Relaxed point defects in ScZrPd (P4/nmm)

Each is one defect in a periodic cell, named by the atoms that it adds and removes. Nearby atoms may have rearranged, and its site needn't be the most stable one. Unless it was free, the lattice is the bulk crystal's, which may come from another functional.

One interstitial H atom (HPd8Sc8Zr8, net moment 5.1 μB), relaxed in r2SCAN with the lattice free:
25
Lattice="6.6735 0 0 0 6.6735 0 -10.0103 -10.0103 10.8389" pbc="T T T"
H 0.869 2.469 0.001
Sc 0.869 0.808 1.115
Sc 4.206 0.806 1.106
Sc 0.869 4.129 1.115
Sc 4.206 4.132 1.106
Pd -0.801 -0.868 2.695
Pd 2.539 -0.868 2.695
Pd -0.835 2.469 2.757
Pd 2.573 2.469 2.757
Zr -2.468 -2.528 4.42
Zr 0.869 -2.532 4.4
Zr -2.468 0.792 4.42
Zr 0.869 0.796 4.4
Zr -4.145 -4.205 6.421
Zr -0.791 -4.205 6.421
Zr -4.141 -0.868 6.441
Zr -0.795 -0.868 6.441
Pd -5.805 -5.872 8.146
Pd -2.468 -5.838 8.085
Pd -2.468 -2.572 8.085
Pd -5.805 -2.538 8.146
Sc -7.481 -7.542 9.726
Sc -4.129 -7.542 9.726
Sc -7.478 -4.205 9.735
Sc -4.131 -4.205 9.735
